Relaxed point defects in GaIn15N16 (P3m1)

Each is one defect in a periodic cell, named by the atoms that it adds and removes. Nearby atoms may have rearranged, and its site needn't be the most stable one. Unless it was free, the lattice is the bulk crystal's, which may come from another functional.

One interstitial Ga atom (Ga4In45N48, charge +3), loosely relaxed in r2SCAN+rVV10:
97
Lattice="0 0 11.3448 10.5445 6.0879 0 0 12.1757 0" pbc="T T T"
N 0.091 0.056 1.939
N 3.416 6.147 1.939
N 7.029 12.065 1.938
N 1.784 3.061 2.129
N 5.273 9.107 2.125
N 8.79 9.107 2.126
N 1.735 9.151 2.126
N 3.54 12.196 2.129
N 10.521 12.194 2.125
N 5.307 3.067 2.175
N 7.031 6.066 2.16
N 8.766 15.236 2.161
In 5.134 5.166 2.574
In 8.92 5.154 2.582
In 7.038 14.044 2.573
In 0.023 2.043 2.769
In 3.525 2.039 2.83
In 1.733 5.088 2.771
In 3.492 8.135 2.769
In 7.03 8.115 2.826
In 5.269 11.137 2.771
In 8.788 11.137 2.769
In 1.778 11.179 2.769
In 10.541 14.211 2.826
Ga 7.01 4.049 4.27
N 1.807 5.044 4.932
N 5.434 4.977 4.9
N 8.605 4.971 4.893
N 3.565 8.085 4.93
N 10.49 8.086 4.931
N 1.7 11.134 4.931
N 5.268 11.222 4.932
N 8.782 11.224 4.93
N 7.025 14.395 4.901
N 3.45 1.994 4.982
N 0.059 8.084 4.979
N 7.028 8.189 4.979
In 3.539 6.072 5.63
In 10.511 6.072 5.626
In 7.025 12.208 5.629
In 1.697 3.022 5.662
In 0.045 6.051 5.66
In 1.813 9.111 5.66
In 5.261 9.193 5.661
In 8.795 9.194 5.66
In 3.463 12.138 5.662
In 5.089 2.94 5.862
In 7.026 6.289 5.852
In 8.958 15.12 5.852
N 1.735 3.042 7.818
N 0.015 6.073 7.816
N 3.547 6.07 7.759
N 10.511 6.071 7.756
N 1.782 9.131 7.816
N 5.264 9.156 7.816
N 8.796 9.156 7.816
N 3.499 12.162 7.818
N 7.029 12.215 7.76
N 7.028 6.095 7.948
N 8.791 15.218 7.949
N 5.267 3.043 7.955
In 3.461 2.001 8.545
In 1.785 5.073 8.517
In 0.053 8.09 8.537
In 3.531 8.094 8.515
In 10.527 8.094 8.516
In 7.029 8.18 8.537
In 1.726 11.161 8.516
In 5.283 11.189 8.517
In 8.773 11.19 8.516
In 5.239 5.094 8.611
In 8.817 5.093 8.607
In 7.029 14.17 8.611
N 0.003 1.908 10.684
N 3.503 2.027 10.676
N 1.859 5.143 10.684
N 3.507 7.997 10.683
N 0.009 8.114 10.667
N 7.027 8.134 10.667
N 1.651 11.23 10.684
N 5.379 11.222 10.684
N 8.675 11.22 10.683
N 5.145 5.148 10.781
N 8.91 5.149 10.776
N 7.027 14.064 10.782
Ga 0.048 0.031 11.306
In 5.252 3.036 11.329
In 1.752 3.056 11.325
Ga 3.465 6.12 11.305
In 7.031 6.116 11.321
In 1.759 9.143 11.322
In 5.262 9.134 11.321
In 8.794 9.133 11.321
Ga 7.029 12.122 11.306
In 3.519 12.172 11.325
In 10.538 12.172 11.321
In 8.807 15.213 11.322

One interstitial Ga atom (Ga4In45N48, charge +1), loosely relaxed in r2SCAN+rVV10:
97
Lattice="0 0 11.3448 10.5445 6.0879 0 0 12.1757 0" pbc="T T T"
Ga 7.013 16.223 1.455
N 3.444 6.122 1.959
N 7.029 12.089 1.959
N 0.066 12.208 1.957
N 1.809 3.07 2.126
N 7.025 5.913 2.129
N 5.272 9.061 2.125
N 8.784 9.063 2.128
N 1.7 9.154 2.127
N 3.567 12.2 2.127
N 10.488 12.205 2.124
N 5.403 15.289 2.14
N 8.637 15.295 2.125
In 0.051 2.035 2.778
In 1.717 5.109 2.776
In 3.461 8.123 2.778
In 7.028 8.062 2.819
In 5.287 11.101 2.777
In 8.771 11.103 2.777
In 1.793 11.193 2.777
In 3.547 14.219 2.829
In 10.5 14.223 2.823
In 9.003 17.367 2.947
In 5.048 5.193 2.956
In 7.026 13.944 2.955
N 0.017 2.02 4.931
N 1.753 5.082 4.929
N 3.501 8.108 4.93
N 5.286 11.141 4.93
N 8.779 11.14 4.929
N 1.766 11.167 4.93
N 5.245 5.082 5.047
N 7.031 8.083 4.97
N 3.536 14.21 4.981
N 7.031 14.163 5.047
N 10.524 14.21 4.973
N 8.817 17.258 5.041
In 1.757 3.059 5.648
In 1.759 9.143 5.646
In 5.258 9.114 5.644
In 8.805 9.114 5.644
In 3.534 12.156 5.646
In 10.528 12.158 5.644
In 3.462 6.112 5.704
In 7.032 6.076 5.711
In 7.033 12.104 5.703
In 0.056 12.198 5.699
In 5.277 15.213 5.715
In 8.785 15.215 5.712
N 1.74 3.055 7.813
N 3.491 6.095 7.822
N 1.775 9.14 7.811
N 5.251 9.129 7.81
N 8.811 9.129 7.809
N 3.521 12.144 7.81
N 7.031 12.139 7.823
N 10.54 12.145 7.81
N 0.026 12.183 7.816
N 7.03 6.067 7.871
N 5.283 15.215 7.876
N 8.777 15.216 7.871
In 0.005 2.012 8.539
In 1.763 5.076 8.54
In 5.23 5.088 8.52
In 0.026 8.094 8.453
In 3.511 8.101 8.539
In 7.031 8.138 8.452
In 1.752 11.162 8.539
In 5.283 11.153 8.538
In 8.779 11.152 8.538
In 7.031 14.147 8.523
In 3.488 14.181 8.452
In 8.832 17.265 8.517
N 0.041 8.089 10.61
N 7.033 8.155 10.61
N 3.474 14.174 10.61
N 0.012 1.905 10.713
N 1.861 5.137 10.711
N 5.126 5.151 10.706
N 3.51 7.99 10.712
N 1.663 11.221 10.713
N 5.385 11.209 10.71
N 8.682 11.207 10.71
N 7.031 14.026 10.707
N 8.948 17.333 10.696
In 7.04 6.146 11.162
In 5.212 15.174 11.162
In 8.847 15.186 11.165
In 1.757 3.05 11.321
Ga 3.489 6.1 11.329
In 1.763 9.135 11.322
In 5.266 9.123 11.32
In 8.801 9.123 11.322
Ga 7.035 12.133 11.329
Ga 0.034 12.188 11.325
In 3.527 12.161 11.323
In 10.539 12.163 11.32

One interstitial Ga atom (Ga4In45N48, charge +2, atomic moments summing to 0.7 μB), loosely relaxed in r2SCAN+rVV10:
97
Lattice="0 0 11.3448 10.5445 6.0879 0 0 12.1757 0" pbc="T T T"
Ga 7.021 16.225 1.496
N 3.442 6.122 1.959
N 7.03 12.087 1.959
N 0.071 12.21 1.957
N 1.812 3.071 2.125
N 7.029 5.909 2.124
N 5.272 9.059 2.122
N 8.786 9.06 2.125
N 1.7 9.157 2.125
N 3.571 12.2 2.123
N 10.486 12.203 2.122
N 5.414 15.295 2.131
N 8.636 15.3 2.122
In 0.054 2.035 2.778
In 1.716 5.109 2.779
In 3.459 8.124 2.778
In 7.028 8.068 2.819
In 5.288 11.099 2.778
In 8.771 11.1 2.778
In 1.796 11.195 2.778
In 3.547 14.217 2.824
In 10.506 14.219 2.82
In 5.042 5.199 2.96
In 7.029 13.934 2.96
In 9.015 17.374 2.955
N 0.015 2.017 4.929
N 1.752 5.082 4.93
N 3.499 8.104 4.929
N 5.284 11.141 4.929
N 8.775 11.141 4.929
N 1.763 11.168 4.929
N 5.244 5.081 5.047
N 7.03 8.079 4.967
N 3.539 14.212 4.972
N 7.03 14.165 5.048
N 10.52 14.212 4.967
N 8.816 17.258 5.044
In 1.756 3.057 5.643
In 1.759 9.144 5.642
In 5.254 9.114 5.641
In 8.805 9.114 5.641
In 3.533 12.156 5.643
In 10.526 12.157 5.642
In 3.46 6.111 5.706
In 7.031 6.075 5.716
In 7.03 12.104 5.705
In 0.056 12.199 5.704
In 5.275 15.213 5.719
In 8.785 15.215 5.717
N 1.74 3.054 7.807
N 3.497 6.092 7.826
N 1.778 9.14 7.806
N 5.251 9.13 7.806
N 8.811 9.131 7.805
N 3.521 12.145 7.806
N 7.032 12.143 7.826
N 10.541 12.146 7.806
N 0.023 12.181 7.823
N 7.03 6.069 7.877
N 5.282 15.216 7.88
N 8.78 15.216 7.877
In 0.032 8.093 8.449
In 7.03 8.144 8.448
In 3.484 14.18 8.448
In 0.005 2.014 8.535
In 1.763 5.074 8.534
In 5.233 5.088 8.527
In 3.512 8.101 8.535
In 1.753 11.16 8.534
In 5.281 11.153 8.534
In 8.781 11.154 8.534
In 7.031 14.15 8.526
In 8.829 17.264 8.522
N 0.048 8.085 10.607
N 7.031 8.165 10.607
N 3.465 14.17 10.607
N 0.004 1.902 10.71
N 1.864 5.131 10.708
N 5.141 5.141 10.721
N 3.513 7.986 10.71
N 1.658 11.216 10.708
N 5.383 11.214 10.707
N 8.682 11.212 10.708
N 7.03 14.043 10.719
N 8.929 17.324 10.712
In 7.037 6.163 11.168
In 5.199 15.168 11.167
In 8.861 15.176 11.167
In 1.751 3.046 11.32
In -0.001 6.073 11.317
Ga 3.491 6.095 11.331
In 1.766 9.132 11.32
In 5.264 9.128 11.317
In 8.798 9.128 11.32
Ga 7.033 12.138 11.33
Ga 0.033 12.185 11.329
In 3.521 12.158 11.318

One interstitial In atom (Ga3In46N48, charge +3), loosely relaxed in r2SCAN+rVV10:
97
Lattice="0 0 11.3448 10.5445 6.0879 0 0 12.1757 0" pbc="T T T"
In 5.27 3.045 0.02
In 7.03 6.09 0.017
In 8.786 15.224 0.016
N 0.223 0.132 1.894
N 3.287 6.222 1.893
N 7.029 11.915 1.894
N 1.831 3.1 2.13
N 5.262 9.044 2.129
N 8.795 9.043 2.131
N 1.681 9.188 2.13
N 3.597 12.216 2.13
N 10.461 12.216 2.129
N 5.385 3.111 2.235
N 7.03 5.958 2.233
N 8.672 15.288 2.232
In 4.944 5.268 2.576
In 9.115 5.264 2.582
In 7.031 13.828 2.575
In 0.078 2.084 2.796
In 1.67 5.117 2.796
In 3.433 8.175 2.796
In 5.264 11.068 2.796
In 8.793 11.067 2.796
In 1.841 11.206 2.796
In 3.556 2.056 2.857
In 7.027 8.068 2.856
In 10.498 14.232 2.855
In 7.023 4.058 3.734
N 5.345 5.031 4.871
N 8.706 5.03 4.871
N 1.777 5.068 4.947
N 3.529 8.101 4.947
N 10.526 8.102 4.948
N 1.732 11.158 4.948
N 5.274 11.186 4.947
N 8.778 11.186 4.947
N 7.026 14.293 4.87
N 3.492 2.019 5.003
N 0.02 8.107 5
N 7.028 8.144 5.001
In 3.532 6.078 5.649
In 10.521 6.078 5.648
In 7.026 12.2 5.649
In 1.73 3.04 5.676
In 0.015 6.071 5.675
In 1.781 9.129 5.675
In 5.262 9.158 5.675
In 8.793 9.158 5.676
In 3.495 12.159 5.677
In 5.179 2.993 5.812
In 7.026 6.195 5.809
In 8.875 15.166 5.808
N 1.754 3.05 7.83
N 0 6.087 7.829
N 3.537 6.078 7.784
N 10.522 6.078 7.783
N 1.762 9.138 7.829
N 5.268 9.136 7.829
N 8.792 9.137 7.83
N 3.515 12.174 7.83
N 7.029 12.205 7.784
N 5.29 3.057 7.928
N 7.029 6.071 7.925
N 8.768 15.232 7.925
In -0.001 2.015 8.51
In 3.494 2.02 8.538
In 1.77 5.085 8.509
In 0.018 8.109 8.535
In 3.514 8.104 8.509
In 7.029 8.143 8.535
In 1.742 11.172 8.51
In 5.285 11.171 8.509
In 8.773 11.172 8.509
In 5.237 5.096 8.616
In 8.82 5.095 8.613
In 7.029 14.167 8.617
N 0.02 1.927 10.677
N 3.529 2.041 10.685
N 1.837 5.149 10.675
N 3.489 8.014 10.675
N 7.027 8.1 10.682
N 1.676 11.236 10.677
N 5.373 11.197 10.675
N 8.683 11.195 10.675
N 10.524 14.217 10.682
N 5.131 5.155 10.806
N 8.927 5.158 10.803
N 7.027 14.044 10.807
Ga 0.084 0.052 11.273
In 1.766 3.068 11.319
Ga 3.43 6.14 11.272
In 5.258 9.114 11.318
In 8.797 9.113 11.32
In 1.744 9.155 11.319
Ga 7.029 12.078 11.272
In 3.537 12.177 11.319
In 10.52 12.178 11.318

N in place of one Ga atom (Ga2In45N49, charge +2), loosely relaxed in r2SCAN+rVV10:
96
Lattice="0 0 11.3448 10.5445 6.0879 0 0 12.1757 0" pbc="T T T"
In 5.245 3.029 0.006
In 8.807 14.93 0.045
In 6.793 6.25 0.051
N 9.852 17.817 0.592
N 10.363 18.08 1.63
N 3.52 6.09 1.958
N 7.023 12.174 1.959
N 1.799 3.049 2.104
N 1.738 9.074 2.111
N 5.27 9.127 2.109
N 8.73 9.141 2.114
N 3.534 12.205 2.101
N 10.54 12.171 2.11
N 8.783 15.194 2.149
N 5.276 3.045 2.151
N 7.016 6.094 2.152
In 1.901 11.063 2.722
In 1.782 5.104 2.764
In 5.198 5.069 2.809
In 3.53 8.08 2.778
In 10.538 8.333 2.763
In 5.299 11.162 2.768
In 8.756 11.197 2.775
In 6.988 14.138 2.808
In 3.52 14.205 2.846
In 0.011 8.083 2.864
In 7.008 8.143 2.868
In 8.526 17.093 3.009
N 1.761 5.072 4.917
N 3.512 8.111 4.931
N 10.54 8.105 4.878
N 1.738 11.164 4.852
N 5.272 11.161 4.921
N 8.78 11.16 4.928
N 5.267 5.076 4.96
N 7.018 8.114 5.01
N 3.518 14.204 4.988
N 7.031 14.196 4.959
N 10.537 14.193 5.008
N 8.776 17.24 5.083
In 1.757 3.052 5.648
In 1.766 9.139 5.646
In 0.049 12.2 5.636
In 3.512 12.163 5.639
In 0.003 6.051 5.665
In 3.497 6.091 5.657
In 6.973 6.109 5.725
In 5.244 9.148 5.667
In 8.793 9.139 5.659
In 7.024 12.156 5.657
In 5.276 15.219 5.671
In 8.779 15.155 5.725
N 1.754 3.054 7.789
N 0.013 6.063 7.824
N 3.529 6.091 7.789
N 1.782 9.149 7.793
N 5.262 9.148 7.826
N 8.812 9.144 7.8
N 0.07 12.213 7.788
N 3.519 12.159 7.785
N 7.043 12.181 7.789
N 5.296 15.231 7.828
N 7.034 6.08 7.911
N 8.786 15.221 7.911
In 8.863 17.289 8.288
In 1.79 5.069 8.527
In 5.234 5.067 8.543
In 0.05 8.098 8.475
In 3.519 8.101 8.524
In 7.041 8.163 8.479
In 5.286 11.186 8.52
In 8.778 11.171 8.532
In 3.509 14.196 8.455
In 7.006 14.17 8.541
In 0.015 2.047 8.604
In 1.779 11.161 8.613
N 0.044 8.095 10.626
N 7.033 8.166 10.63
N 3.533 14.214 10.604
N 5.158 5.106 10.714
N 1.919 5.164 10.693
N 3.581 7.945 10.692
N 10.528 8.25 10.693
N 1.83 11.094 10.711
N 5.423 11.255 10.688
N 8.665 11.307 10.699
N 6.997 14.088 10.713
N 9.217 17.475 11.007
In 1.773 3.05 11.278
In 0.042 6.039 11.3
Ga 3.513 6.094 11.329
In 1.829 9.094 11.289
In 5.253 9.193 11.299
In 8.792 9.213 11.292
In 3.521 12.183 11.276
Ga 7.022 12.171 11.329

N in place of one Ga atom (Ga2In45N49, charge +1, atomic moments summing to 0.7 μB), loosely relaxed in r2SCAN+rVV10:
96
Lattice="0 0 11.3448 10.5445 6.0879 0 0 12.1757 0" pbc="T T T"
In 5.257 3.045 0.008
Ga 3.536 6.09 0.001
Ga 7.029 12.194 0
In 6.93 6.177 0.077
In 8.804 15.055 0.079
N 10.139 17.941 0.308
N 10.271 18.054 1.614
N 3.499 6.077 1.977
N 7.009 12.166 1.976
N 1.762 3.02 2.107
N 1.714 9.091 2.128
N 5.255 9.126 2.117
N 8.731 9.11 2.119
N 3.495 12.188 2.112
N 10.531 12.161 2.114
N 5.258 3.037 2.157
N 6.96 6.098 2.19
N 8.761 15.148 2.191
In 10.519 8.155 2.682
In 1.779 11.116 2.701
In 3.502 2.023 2.84
In 1.757 5.074 2.768
In 5.193 5.063 2.834
In 3.509 8.082 2.778
In 5.274 11.159 2.772
In 8.754 11.169 2.771
In 6.978 14.141 2.836
In 8.637 17.161 2.84
In 6.989 8.129 2.88
In 10.534 14.158 2.884
N 10.532 8.08 4.843
N 1.757 5.075 4.925
N 3.508 8.109 4.933
N 1.72 11.167 4.857
N 5.272 11.16 4.929
N 8.776 11.159 4.928
N 3.513 2.028 4.986
N 5.269 5.073 4.988
N 7.01 8.101 5.028
N 7.027 14.201 4.988
N 10.522 14.194 5.031
N 8.782 17.244 4.968
In 0.002 0.005 5.644
In 1.735 3.041 5.621
In 1.761 9.137 5.639
In 8.796 9.13 5.632
In 3.503 12.16 5.625
In 5.27 3.043 5.69
In 3.503 6.088 5.667
In 7.025 6.072 5.719
In 5.244 9.143 5.676
In 10.54 12.141 5.675
In 7.026 12.163 5.667
In 8.771 15.221 5.718
N 0.052 0.041 7.794
N 1.764 3.067 7.77
N 5.303 3.063 7.848
N 0.015 6.067 7.836
N 3.546 6.096 7.802
N 1.782 9.139 7.793
N 5.265 9.152 7.838
N 8.803 9.151 7.781
N 3.536 12.169 7.78
N 7.051 12.198 7.801
N 7.091 6.057 7.911
N 8.792 15.28 7.909
In 3.513 2.033 8.453
In 1.802 5.079 8.531
In 0.023 8.114 8.471
In 3.52 8.104 8.538
In 7.045 8.137 8.47
In 1.777 11.172 8.531
In 5.301 11.193 8.528
In 8.777 11.169 8.538
In 0.017 2.063 8.56
In 5.27 5.086 8.557
In 7.036 14.196 8.554
In 8.908 17.312 8.582
N 3.53 2.047 10.607
N 0.002 8.103 10.625
N 7.028 8.124 10.625
N 10.524 8.338 10.639
N 1.95 11.02 10.625
N 5.191 5.127 10.73
N 1.92 5.181 10.7
N 3.565 7.953 10.71
N 5.425 11.249 10.701
N 8.652 11.298 10.708
N 7.017 14.109 10.728
N 9.114 17.403 11.027
In 1.778 3.07 11.287
In 0.024 6.053 11.303
In 1.787 9.045 11.318
In 5.27 9.165 11.308
In 8.755 9.2 11.3
In 3.551 12.206 11.299

N in place of one In atom (Ga3In44N49, charge +2), loosely relaxed in r2SCAN+rVV10:
96
Lattice="0 0 11.3448 10.5445 6.0879 0 0 12.1757 0" pbc="T T T"
Ga 3.515 6.097 0.015
Ga 7.031 12.185 0.016
N 0.002 0.009 1.898
N 3.517 6.097 2.003
N 7.032 12.184 2.003
N 5.279 3.054 2.147
N 0.002 6.091 2.147
N 5.27 9.142 2.146
N 1.757 3.037 2.175
N 7.047 6.102 2.176
N 8.791 9.122 2.177
N 1.745 9.151 2.176
N 3.503 12.189 2.174
N 8.801 15.239 2.177
In 0.002 1.972 2.679
In 8.845 5.115 2.68
In 1.702 11.203 2.675
In 3.531 2.046 2.841
In 1.773 5.085 2.792
In 5.262 5.092 2.791
In 0 8.106 2.842
In 3.51 8.111 2.791
In 7.013 8.133 2.843
In 5.284 11.179 2.79
In 8.773 11.171 2.791
In 7.035 14.198 2.794
N -0.001 1.398 4.956
N 3.547 2.058 4.996
N 1.748 4.997 4.966
N 5.35 5.119 4.965
N 9.347 5.41 4.959
N 6.992 8.147 4.998
N 3.441 8.175 4.965
N 8.793 11.08 4.965
N 5.195 11.206 4.965
N 1.196 11.496 4.956
N 10.542 14.174 4.997
N 7.099 14.264 4.968
N 0.003 0.01 5.066
In 1.765 2.962 5.696
In 5.323 3.083 5.691
In 3.515 6.095 5.662
In 7.103 6.151 5.699
In 8.777 9.047 5.698
In 1.672 9.175 5.699
In 5.218 9.171 5.693
In 10.543 12.125 5.692
In 3.445 12.239 5.697
In 7.03 12.184 5.663
In 8.87 15.27 5.698
N 0.001 0.008 7.842
N 1.729 3.05 7.829
N 5.286 3.061 7.85
N 3.517 6.097 7.798
N 7.048 6.072 7.832
N 8.817 9.138 7.831
N 1.77 9.167 7.831
N 3.499 12.161 7.829
N 7.031 12.185 7.799
N 8.776 15.256 7.831
N 0.001 6.082 7.85
N 5.26 9.149 7.85
In 0 1.959 8.545
In 3.511 2.037 8.502
In 1.777 5.087 8.547
In 5.258 5.096 8.55
In 8.854 5.12 8.546
In 3.509 8.106 8.548
In 7.032 8.124 8.503
In 1.69 11.209 8.546
In 5.286 11.184 8.549
In 8.767 11.175 8.549
In 7.034 14.195 8.548
In 10.543 14.216 8.504
N 3.515 2.038 10.65
N 1.874 5.142 10.726
N 8.883 5.138 10.746
N 5.16 5.151 10.729
N 3.504 7.994 10.727
N 10.541 8.019 10.745
N 7.023 8.125 10.651
N 1.659 11.223 10.746
N 5.383 11.242 10.728
N 8.667 11.228 10.727
N 7.034 14.081 10.728
N 10.54 14.209 10.652
Ga 0.001 0.014 11.268
In 1.764 3.053 11.34
In 5.273 3.051 11.336
In 0 6.092 11.335
In 7.027 6.102 11.341
In 1.75 9.132 11.34
In 5.268 9.142 11.335
In 8.776 9.138 11.342
In 3.517 12.189 11.339
In 8.79 15.223 11.341

N in place of one In atom (Ga3In44N49, charge -2), loosely relaxed in r2SCAN+rVV10:
96
Lattice="0 0 11.3448 10.5445 6.0879 0 0 12.1757 0" pbc="T T T"
In 0.011 6.101 0.021
Ga 3.521 6.111 0.019
In 5.291 9.131 0.007
In 8.782 9.112 0.02
In 3.53 12.157 0.02
Ga 7.034 12.172 0.001
In 5.295 15.213 0.019
In 8.795 15.204 0.006
Ga 10.527 18.246 0.02
N 1.744 3.037 1.824
N 3.524 6.082 2.001
N 0.004 12.162 2
N 7.024 12.174 1.98
N 7.043 6.094 2.132
N 1.755 9.11 2.132
N 5.259 3.037 2.183
N 0.017 6.076 2.187
N 5.281 9.127 2.173
N 8.802 9.118 2.184
N 3.51 12.182 2.184
N 8.789 15.207 2.173
In 0.097 2.045 2.703
In 3.41 2.085 2.714
In 1.788 4.967 2.677
In 5.272 5.09 2.782
In 8.813 5.088 2.801
In 3.511 8.081 2.801
In 1.737 11.146 2.783
In 5.287 11.179 2.81
In 8.763 11.171 2.785
In 7.016 14.177 2.812
In 0.01 8.101 2.866
In 7.047 8.111 2.866
N 0.514 2.323 4.92
N 2.989 2.34 4.91
N 1.766 4.469 4.892
N 5.274 5.081 4.944
N 1.755 11.154 4.944
N 8.772 11.174 4.944
N 8.864 5.147 4.971
N 0.023 8.025 5.031
N 3.493 8.017 4.971
N 7.124 8.145 5.031
N 5.211 11.227 4.977
N 6.945 14.227 4.979
N 1.77 3.049 5.33
In 0.099 0.138 5.639
In 5.119 3.059 5.637
In 0.071 5.926 5.644
In 3.441 5.938 5.639
In 8.962 9.159 5.647
In 3.426 12.306 5.636
In 7.041 6.081 5.686
In 1.771 9.127 5.688
In 5.261 9.137 5.653
In 7.021 12.182 5.686
In 8.781 15.231 5.654
N -0.001 0.004 7.77
N 5.264 3.051 7.797
N 3.506 6.08 7.771
N 5.249 9.145 7.819
N 8.803 9.145 7.803
N 10.536 12.149 7.804
N 3.5 12.173 7.798
N 7.03 12.17 7.825
N 8.761 15.225 7.819
N 7.019 6.068 7.853
N 1.766 9.144 7.854
In 5.236 5.074 8.547
In 3.519 8.088 8.532
In 7.028 8.13 8.47
In 1.735 11.187 8.548
In 5.271 11.178 8.533
In 3.525 14.195 8.517
In 7.012 14.191 8.532
In 10.531 14.194 8.471
In 8.81 17.255 8.531
N 1.723 3.062 8.642
In 1.767 5.136 8.575
In 10.494 8.072 8.571
In 8.775 11.164 8.559
N 7.027 8.121 10.629
N 10.538 14.204 10.63
N 5.162 5.137 10.729
N 10.446 7.912 10.745
N 3.539 8.005 10.715
N 1.646 11.222 10.729
N 5.4 11.21 10.716
N 8.688 11.217 10.741
N 3.629 14.137 10.677
N 7.049 14.068 10.715
N 8.896 17.281 10.714
N 1.883 5.256 10.751
In 1.765 3.034 10.993
In 7.042 6.094 11.317
In 1.757 9.117 11.317

N in place of one In atom (Ga3In44N49, charge +1, atomic moments summing to 0.7 μB), loosely relaxed in r2SCAN+rVV10:
96
Lattice="0 0 11.3448 10.5445 6.0879 0 0 12.1757 0" pbc="T T T"
In 1.755 3.052 0
Ga 3.514 6.098 0.015
In 1.751 9.146 0
In 8.786 9.137 0.001
Ga 7.03 12.186 0.016
N 0.012 0.017 1.886
N 3.515 6.097 2.005
N 7.03 12.184 2.006
N 5.278 3.057 2.145
N 0 6.092 2.146
N 5.267 9.144 2.146
N 1.749 3.04 2.173
N 7.048 6.097 2.171
N 8.796 9.123 2.175
N 1.747 9.158 2.175
N 3.5 12.185 2.172
N 8.797 15.245 2.17
In 0.002 1.962 2.727
In 8.863 5.126 2.695
In 1.692 11.211 2.724
In 3.527 2.046 2.832
In 1.77 5.083 2.801
In 5.267 5.094 2.8
In 3.507 8.115 2.797
In 7.016 8.132 2.836
In 5.279 11.182 2.8
In 8.774 11.168 2.799
In 7.036 14.203 2.797
In 10.543 14.2 2.835
N 9.342 5.4 4.907
N 0.005 1.416 4.962
N 3.537 2.049 4.99
N 1.744 4.984 4.976
N 5.361 5.119 4.975
N 7.003 8.133 4.993
N 3.431 8.18 4.973
N 8.795 11.065 4.975
N 5.182 11.205 4.976
N 1.219 11.484 4.957
N 10.539 14.185 4.994
N 7.106 14.267 4.973
N 0.005 0.007 5.098
In 1.73 2.922 5.694
In 5.31 3.071 5.69
In 3.514 6.093 5.663
In 7.16 6.128 5.693
In 8.81 9.008 5.697
In 1.658 9.221 5.696
In 5.231 9.157 5.692
In 10.541 12.137 5.693
In 3.392 12.223 5.695
In 7.03 12.182 5.663
In 8.879 15.321 5.692
N 1.729 3.045 7.835
N 3.515 6.096 7.799
N 7.051 6.075 7.836
N 10.541 6.093 7.775
N 8.815 9.134 7.836
N 1.767 9.165 7.836
N 3.495 12.162 7.835
N 7.031 12.182 7.799
N 8.779 15.256 7.835
N 5.285 3.059 7.852
N -0.001 6.082 7.853
N 5.26 9.146 7.853
In 0 1.947 8.535
In 3.511 2.035 8.508
In 1.777 5.08 8.54
In 5.262 5.099 8.538
In 8.861 5.123 8.544
In 3.504 8.107 8.544
In 7.032 8.122 8.507
In 1.68 11.212 8.534
In 5.281 11.186 8.54
In 8.766 11.168 8.543
In 7.04 14.194 8.54
In 10.543 14.217 8.506
N 3.512 2.039 10.66
N 1.875 5.143 10.724
N 8.888 5.144 10.735
N 5.16 5.156 10.723
N 3.504 7.997 10.727
N 10.542 8.017 10.725
N 7.026 8.129 10.66
N 1.658 11.228 10.725
N 5.382 11.246 10.724
N 8.668 11.228 10.727
N 7.035 14.084 10.724
N 10.543 14.215 10.659
Ga 0.005 0.016 11.278
In 5.274 3.057 11.331
In 0 6.094 11.332
In 7.03 6.101 11.342
In 5.267 9.147 11.332
In 3.511 12.187 11.344
In 8.788 15.231 11.341

N in place of one In atom (Ga3In44N49, charge +3, atomic moments summing to 0.7 μB), loosely relaxed in r2SCAN+rVV10:
96
Lattice="0 0 11.3448 10.5445 6.0879 0 0 12.1757 0" pbc="T T T"
In 5.281 3.055 0.004
Ga 3.527 6.104 0.009
In 8.762 9.141 0.02
Ga 0.001 12.171 0.011
In 3.517 12.178 0.006
In 10.53 12.204 0.017
N 1.766 3.046 2.047
N 3.526 6.088 2
N 0.013 12.18 2.003
N 7.021 12.19 1.973
N 7.052 6.11 2.122
N 1.759 9.115 2.123
N 5.26 3.052 2.179
N 0.014 6.083 2.193
N 5.284 9.139 2.162
N 8.806 9.134 2.196
N 3.508 12.2 2.18
N 8.798 15.222 2.163
In 0.045 2.027 2.675
In 3.483 2.059 2.734
In 1.788 5.047 2.666
In 5.289 5.109 2.761
In 8.807 5.094 2.784
In 3.517 8.101 2.782
In 1.741 11.142 2.763
In 5.292 11.184 2.786
In 8.746 11.193 2.775
In 7.03 14.189 2.786
In 0.01 8.123 2.851
In 7.035 8.119 2.852
N 5.295 5.105 4.921
N 1.745 11.132 4.922
N 8.741 11.195 4.931
N 0.557 2.36 5.028
N 2.948 2.363 5.041
N 1.752 4.431 5.02
N 8.861 5.149 4.957
N 0.019 8.033 5.017
N 3.492 8.026 4.956
N 7.117 8.155 5.018
N 5.207 11.231 4.957
N 6.949 14.234 4.958
N 1.758 3.052 5.101
In 5.218 3.128 5.666
In 3.527 5.99 5.667
In 7.06 6.101 5.687
In 1.768 9.108 5.689
In 5.26 9.143 5.652
In 8.872 9.222 5.685
In 10.514 12.068 5.682
In 0.096 12.224 5.671
In 3.415 12.194 5.668
In 6.994 12.202 5.688
In 8.78 15.236 5.654
N 0.006 0.022 7.786
N 5.273 3.063 7.803
N 0.002 6.064 7.819
N 3.505 6.083 7.781
N 7.025 6.078 7.846
N 1.773 9.151 7.849
N 5.255 9.151 7.809
N 8.815 9.153 7.823
N 3.505 12.179 7.804
N 7.031 12.183 7.821
N 8.769 15.238 7.811
N 1.737 3.063 8.227
In 8.806 5.085 8.533
In 3.524 8.104 8.534
In 7.021 8.132 8.475
In 5.285 11.174 8.536
In 3.566 14.183 8.515
In 7.031 14.198 8.535
In 10.533 14.214 8.473
In 5.251 5.093 8.554
In 1.772 5.169 8.596
In 10.476 8.067 8.599
In 1.737 11.18 8.558
In 8.762 11.182 8.572
N 7.03 8.139 10.63
N 10.533 14.204 10.627
N 5.161 5.142 10.727
N 3.524 7.986 10.712
N 1.649 11.233 10.731
N 5.374 11.234 10.716
N 8.672 11.234 10.746
N 7.025 14.097 10.715
N 3.537 14.201 10.661
N 8.913 17.319 10.713
N 1.865 5.174 10.762
N 10.517 7.987 10.765
In 1.762 3.05 11.232
In 7.046 6.111 11.312
In 1.751 9.118 11.313
In 5.277 9.138 11.342
Ga 7.014 12.196 11.343
In 8.795 15.227 11.342
